Relaxed crystal structures

SnTaO3 (Fd-3m), relaxed in r2SCAN:
{"group": "Fd-3m", "origin": 2, "cell": {"a": 10.556}, "sites": [["Ta", "16c", 0, 0, 0], ["Sn", "16d", 0.5, 0.5, 0.5], ["O", "48f", 0.3136, 0.125, 0.125]]}

Ti4Sn2O9 (P321), relaxed in r2SCAN:
{"group": "P321", "cell": {"a": 5.066, "c": 9.461}, "sites": [["Ti", "2c", 0, 0, 0.1377], ["Ti", "2d", "1/3", "2/3", 0.1156], ["Sn", "2d", "1/3", "2/3", 0.6419], ["O", "3e", 0.3221, 0, 0], ["O", "6g", 0.3223, 0.3426, 0.234]]}

Sn3Ta5O15 (P4bm), relaxed in r2SCAN:
{"group": "P4bm", "cell": {"a": 12.614, "c": 3.992}, "sites": [["Sn", "2a", 0, 0, 0], ["Sn", "4c", 0.1633, 0.6633, 0.0921], ["Ta", "2b", 0.5, 0, 0.4408], ["Ta", "8d", 0.0759, 0.2108, 0.4222], ["O", "2b", 0.5, 0, 0.8991], ["O", "4c", 0.2891, 0.7891, 0.3803], ["O", "8d", 0.0109, 0.6562, 0.3701], ["O", "8d", 0.0681, 0.8616, 0.3568], ["O", "8d", 0.0726, 0.2075, 0.8845]]}

Sn3Ta5O15 (Pc), relaxed in r2SCAN:
{"group": "Pc", "cell": {"a": 3.933, "b": 12.787, "c": 12.767, "beta": 90.14}, "sites": [["Sn", "2a", 0, 0.1177, 0], ["Sn", "2a", 0.1004, 0.3712, 0.3902], ["Sn", "2a", 0.1015, 0.2298, 0.6819], ["Ta", "2a", 0.5784, 0.2573, 0.15], ["Ta", "2a", 0.6004, 0.166, 0.4373], ["Ta", "2a", 0.6037, 0.3347, 0.8612], ["Ta", "2a", 0.603, 0.4584, 0.5815], ["Ta", "2a", 0.604, 0.0312, 0.7192], ["O", "2a", 0.0933, 0.239, 0.126], ["O", "2a", 0.1001, 0.1951, 0.4315], ["O", "2a", 0.1021, 0.4463, 0.5578], ["O", "2a", 0.1052, 0.3102, 0.8455], ["O", "2a", 0.1073, 0.0501, 0.7204], ["O", "2a", 0.5938, 0.2467, 0.2935], ["O", "2a", 0.5974, 0.4047, 0.1415], ["O", "2a", 0.6007, 0.3296, 0.4812], ["O", "2a", 0.602, 0.4568, 0.9363], ["O", "2a", 0.6029, 0.0425, 0.353], ["O", "2a", 0.6046, 0.39, 0.7143], ["O", "2a", 0.6052, 0.1051, 0.5705], ["O", "2a", 0.6102, 0.1826, 0.7683], ["O", "2a", 0.6125, 0.2367, 0.9836], ["O", "2a", 0.6251, 0.0946, 0.1323]]}

Ti4Sn2O9 (C2), relaxed in r2SCAN:
{"group": "C2", "cell": {"a": 8.778, "b": 5.049, "c": 9.727, "beta": 91.21}, "sites": [["Ti", "4c", 0.0094, 0, 0.8559], ["Ti", "4c", 0.1722, 0.4992, 0.109], ["Sn", "4c", 0.166, 0.515, 0.6474], ["O", "2a", 0, 0.307, 0], ["O", "4c", 0.009, 0.6763, 0.2311], ["O", "4c", 0.1543, 0.8449, 0.0026], ["O", "4c", 0.1598, 0.1892, 0.228], ["O", "4c", 0.1695, 0.1641, 0.7638]]}

Sn2Nb5O12 (P-1), relaxed in r2SCAN:
{"group": "P-1", "cell": {"a": 5.103, "b": 5.101, "c": 12.197, "alpha": 79.17, "beta": 91.77, "gamma": 118.86}, "sites": [["Nb", "1a", 0, 0, 0], ["Nb", "2i", 0.2837, 0.5131, 0.1913], ["Nb", "2i", 0.5808, 0.2163, 0.1909], ["Sn", "2i", 0.8707, 0.7342, 0.3869], ["O", "2i", 0.2879, 0.9169, 0.0989], ["O", "2i", 0.9521, 0.2531, 0.0989], ["O", "2i", 0.6565, 0.6244, 0.0916], ["O", "2i", 0.5464, 0.7951, 0.2857], ["O", "2i", 0.8956, 0.4452, 0.2857], ["O", "2i", 0.2355, 0.1302, 0.2967]]}

Sn3Ta7O20 (C2/c), relaxed in r2SCAN:
{"group": "C2/c", "cell": {"a": 57.278, "b": 4.864, "c": 5.569, "beta": 94.62}, "sites": [["Sn", "4e", 0, 0.2288, 0.25], ["Sn", "8f", 0.8493, 0.7286, 0.1695], ["Ta", "4c", 0.75, 0.25, 0.5], ["Ta", "8f", 0.7976, 0.2533, 0.2308], ["Ta", "8f", 0.9004, 0.2556, 0.106], ["Ta", "8f", 0.9486, 0.7558, 0.3087], ["O", "8f", 0.9779, 0.9203, 0.393], ["O", "8f", 0.9564, 0.5405, 0.0477], ["O", "8f", 0.9337, 0.0612, 0.11], ["O", "8f", 0.915, 0.561, 0.303], ["O", "8f", 0.8923, 0.04, 0.365], ["O", "8f", 0.8708, 0.4197, 0.019], ["O", "8f", 0.8266, 0.4219, 0.3045], ["O", "8f", 0.8044, 0.0405, 0.9619], ["O", "8f", 0.7812, 0.556, 1.0223], ["O", "8f", 0.7623, 0.068, 0.2144]]}

Sn3Ta7O20 (Cc), relaxed in r2SCAN:
{"group": "Cc", "cell": {"a": 57.353, "b": 4.844, "c": 5.587, "beta": 87.52}, "sites": [["Sn", "4a", 0, 0.2293, 0.25], ["Sn", "4a", 0.8494, 0.7294, 0.3662], ["Sn", "4a", 0.6514, 0.7702, 0.4577], ["Ta", "4a", 0.9488, 0.7562, 0.3799], ["Ta", "4a", 0.9006, 0.2562, 0.2396], ["Ta", "4a", 0.798, 0.2529, 0.5074], ["Ta", "4a", 0.7505, 0.25, 0.8419], ["Ta", "4a", 0.7031, 0.2468, 0.549], ["Ta", "4a", 0.6005, 0.2437, 0.3728], ["Ta", "4a", 0.5521, 0.7429, 0.566], ["O", "4a", 0.9781, 0.92, 0.4279], ["O", "4a", 0.9565, 0.5398, 0.1113], ["O", "4a", 0.934, 0.0607, 0.201], ["O", "4a", 0.9153, 0.5606, 0.4187], ["O", "4a", 0.8928, 0.0396, 0.5081], ["O", "4a", 0.8713, 0.4203, 0.192], ["O", "4a", 0.8269, 0.4273, 0.5401], ["O", "4a", 0.8056, 0.025, 0.2418], ["O", "4a", 0.7809, 0.5382, 0.3068], ["O", "4a", 0.764, 0.0324, 0.5457], ["O", "4a", 0.7372, 0.4672, 0.5582], ["O", "4a", 0.7202, 0.9612, 0.333], ["O", "4a", 0.6956, 0.4744, 0.2895], ["O", "4a", 0.6743, 0.0723, 0.6065], ["O", "4a", 0.6299, 0.08, 0.2989], ["O", "4a", 0.6085, 0.4616, 0.6329], ["O", "4a", 0.5859, 0.9409, 0.5657], ["O", "4a", 0.5671, 0.4408, 0.3618], ["O", "4a", 0.5446, 0.96, 0.2996], ["O", "4a", 0.5224, 0.5804, 0.5884]]}

Sn3Ta7O20 (C2/c), relaxed in r2SCAN:
{"group": "C2/c", "cell": {"a": 58.137, "b": 4.818, "c": 5.62, "beta": 92.71}, "sites": [["Sn", "4e", 0, 0.2301, 0.25], ["Sn", "8f", 0.7983, 0.2573, 0.1996], ["Ta", "8f", 0.9493, 0.7528, 0.3469], ["Ta", "8f", 0.9023, 0.7487, 0.6442], ["Ta", "8f", 0.8542, 0.7429, 0.3007], ["Ta", "4c", 0.75, 0.75, 0], ["O", "8f", 0.9779, 0.9274, 0.4067], ["O", "8f", 0.9569, 0.527, 0.0876], ["O", "8f", 0.9327, 0.0438, 0.1318], ["O", "8f", 0.9162, 0.5349, 0.3548], ["O", "8f", 0.8907, 0.981, 0.3564], ["O", "8f", 0.8728, 0.4612, 0.093], ["O", "8f", 0.8487, 0.9759, 0.0348], ["O", "8f", 0.8277, 0.5626, 0.3175], ["O", "8f", 0.7817, 0.5841, 1.0077], ["O", "8f", 0.7609, 1.0412, 0.2272]]}

Sn3Ta7O20 (C2/c), relaxed in PBEsol:
{"group": "C2/c", "cell": {"a": 57.991, "b": 4.797, "c": 5.618, "beta": 92.47}, "sites": [["Sn", "4e", 0, 0.2348, 0.25], ["Sn", "8f", 0.7984, 0.2544, 0.198], ["Ta", "8f", 0.9492, 0.7536, 0.357], ["Ta", "8f", 0.9022, 0.7486, 0.6486], ["Ta", "8f", 0.8541, 0.7424, 0.3115], ["Ta", "4c", 0.75, 0.75, 0], ["O", "8f", 0.9779, 0.9295, 0.4118], ["O", "8f", 0.957, 0.5227, 0.0992], ["O", "8f", 0.9324, 0.0412, 0.1386], ["O", "8f", 0.9162, 0.533, 0.3633], ["O", "8f", 0.8904, 0.9805, 0.3644], ["O", "8f", 0.8727, 0.4621, 0.1034], ["O", "8f", 0.8484, 0.9785, 0.0477], ["O", "8f", 0.8276, 0.5597, 0.3302], ["O", "8f", 0.7817, 0.5857, 0.0088], ["O", "8f", 0.761, 0.0437, 0.2251]]}

Sn3Ta7O20 (Cc), relaxed in r2SCAN:
{"group": "Cc", "cell": {"a": 58.051, "b": 4.812, "c": 5.635, "beta": 87.62}, "sites": [["Sn", "4a", 0, 0.2296, 0.25], ["Sn", "4a", 0.7983, 0.2552, 0.3938], ["Sn", "4a", 0.7024, 0.2447, 0.4345], ["Ta", "4a", 0.9493, 0.7523, 0.3977], ["Ta", "4a", 0.9023, 0.7489, 0.7382], ["Ta", "4a", 0.8541, 0.7432, 0.439], ["Ta", "4a", 0.7503, 0.75, 0.2677], ["Ta", "4a", 0.6466, 0.7566, 0.5272], ["Ta", "4a", 0.5985, 0.7511, 0.8681], ["Ta", "4a", 0.5514, 0.7463, 0.5731], ["O", "4a", 0.978, 0.9264, 0.4316], ["O", "4a", 0.9569, 0.5271, 0.1316], ["O", "4a", 0.9327, 0.0437, 0.1978], ["O", "4a", 0.9161, 0.5347, 0.4361], ["O", "4a", 0.8907, 0.9814, 0.4611], ["O", "4a", 0.8727, 0.4613, 0.2139], ["O", "4a", 0.8487, 0.9761, 0.1785], ["O", "4a", 0.8277, 0.5629, 0.4793], ["O", "4a", 0.7813, 0.5736, 0.2078], ["O", "4a", 0.762, 0.0129, 0.4829], ["O", "4a", 0.7387, 0.4882, 0.4937], ["O", "4a", 0.7194, 0.9265, 0.2339], ["O", "4a", 0.6731, 0.9372, 0.5451], ["O", "4a", 0.6521, 0.5241, 0.2619], ["O", "4a", 0.628, 0.0391, 0.3185], ["O", "4a", 0.6101, 0.5192, 0.5803], ["O", "4a", 0.5847, 0.9669, 0.5793], ["O", "4a", 0.5681, 0.4582, 0.3513], ["O", "4a", 0.5439, 0.9758, 0.3139], ["O", "4a", 0.5224, 0.5723, 0.5788]]}
